Relaxed structures: F-43m ZnS(110) on Immm K2PtS2(011)

6 cells of ZnS(110) on 6 of K2PtS2(011), with [001] along [100]; the film is strained by +2.5% and +0.8% in the plane and −0.9% along its normal. The learned potential PET-MAD placed the film on the substrate, for up to three pairs of terminations. DFT then relaxed up to 6 Å on each side of the interface, with the rest of the substrate held and the rest of the film rigid, and the same atoms of each slab alone.

The strained slab of F-43m ZnS(110) alone (60 S and 60 Zn atoms), relaxed in r2SCAN+rVV10:
120
Lattice="-10.8304 0 0 0 -11.6803 0 0 0 30.24" pbc="T T F"
S -8.004 -9.078 6.556
S -2.59 -9.078 6.558
S -8.004 -5.184 6.558
S -2.589 -5.185 6.557
S -8.004 -1.291 6.557
S -2.589 -1.291 6.558
Zn -6.983 -11.024 7.095
Zn -1.568 -11.023 7.096
Zn -6.983 -7.13 7.095
Zn -1.569 -7.131 7.096
Zn -6.983 -3.237 7.096
Zn -1.568 -3.237 7.095
S -10.632 -11.026 8.548
S -5.217 -11.026 8.549
Zn -9.307 -9.079 8.465
Zn -3.892 -9.079 8.466
S -10.632 -7.132 8.549
S -5.217 -7.132 8.549
Zn -9.307 -5.186 8.465
Zn -3.892 -5.186 8.465
S -10.633 -3.239 8.549
S -5.217 -3.239 8.549
Zn -9.307 -1.293 8.465
Zn -3.892 -1.292 8.465
Zn -6.608 -11.027 10.442
Zn -1.192 -11.027 10.442
S -7.939 -9.081 10.402
S -2.524 -9.081 10.403
Zn -6.608 -7.134 10.442
Zn -1.193 -7.135 10.442
S -7.939 -5.188 10.402
S -2.523 -5.188 10.402
Zn -6.608 -3.241 10.442
Zn -1.192 -3.241 10.442
S -7.939 -1.294 10.402
S -2.524 -1.294 10.402
S -10.627 -11.03 12.298
S -5.212 -11.03 12.298
Zn -9.302 -9.084 12.298
Zn -3.887 -9.084 12.298
S -10.627 -7.137 12.298
S -5.212 -7.137 12.298
Zn -9.302 -5.191 12.298
Zn -3.887 -5.191 12.298
S -10.627 -3.244 12.298
S -5.212 -3.244 12.298
Zn -9.302 -1.297 12.298
Zn -3.887 -1.297 12.298
Zn -6.594 -11.031 14.18
Zn -1.179 -11.031 14.18
S -7.919 -9.084 14.18
S -2.504 -9.084 14.18
Zn -6.594 -7.137 14.18
Zn -1.179 -7.137 14.18
S -7.919 -5.19 14.18
S -2.504 -5.19 14.18
Zn -6.594 -3.244 14.18
Zn -1.179 -3.244 14.18
S -7.919 -1.297 14.18
S -2.504 -1.297 14.18
S -10.627 -11.03 16.062
S -5.212 -11.03 16.062
Zn -9.302 -9.084 16.062
Zn -3.887 -9.084 16.062
S -10.627 -7.137 16.062
S -5.212 -7.137 16.062
Zn -9.302 -5.191 16.062
Zn -3.887 -5.191 16.062
S -10.627 -3.244 16.062
S -5.212 -3.244 16.062
Zn -9.302 -1.297 16.062
Zn -3.887 -1.297 16.062
Zn -6.594 -11.031 17.944
Zn -1.179 -11.031 17.944
S -7.919 -9.084 17.944
S -2.504 -9.084 17.944
Zn -6.594 -7.137 17.944
Zn -1.179 -7.137 17.944
S -7.919 -5.19 17.944
S -2.504 -5.19 17.944
Zn -6.594 -3.244 17.944
Zn -1.179 -3.244 17.944
S -7.919 -1.297 17.944
S -2.504 -1.297 17.944
S -10.643 -11.028 19.842
S -5.228 -11.028 19.842
Zn -9.31 -9.081 19.799
Zn -3.894 -9.081 19.799
S -10.643 -7.134 19.842
S -5.228 -7.134 19.842
Zn -9.31 -5.188 19.799
Zn -3.894 -5.188 19.799
S -10.643 -3.241 19.842
S -5.228 -3.241 19.842
Zn -9.31 -1.294 19.799
Zn -3.894 -1.294 19.799
S -7.923 -9.079 21.698
S -2.508 -9.079 21.698
S -7.923 -5.185 21.698
S -2.508 -5.185 21.698
S -7.923 -1.292 21.698
S -2.508 -1.292 21.698
Zn -6.599 -11.025 21.776
Zn -1.184 -11.025 21.776
Zn -6.599 -7.132 21.776
Zn -1.184 -7.132 21.776
Zn -6.599 -3.239 21.776
Zn -1.184 -3.239 21.776
Zn -9.689 -9.077 23.146
Zn -4.274 -9.077 23.146
Zn -9.689 -5.183 23.146
Zn -4.274 -5.183 23.146
Zn -9.689 -1.29 23.146
Zn -4.274 -1.29 23.146
S -10.712 -11.024 23.684
S -5.297 -11.024 23.684
S -10.712 -7.131 23.684
S -5.297 -7.131 23.684
S -10.712 -3.237 23.684
S -5.297 -3.237 23.684
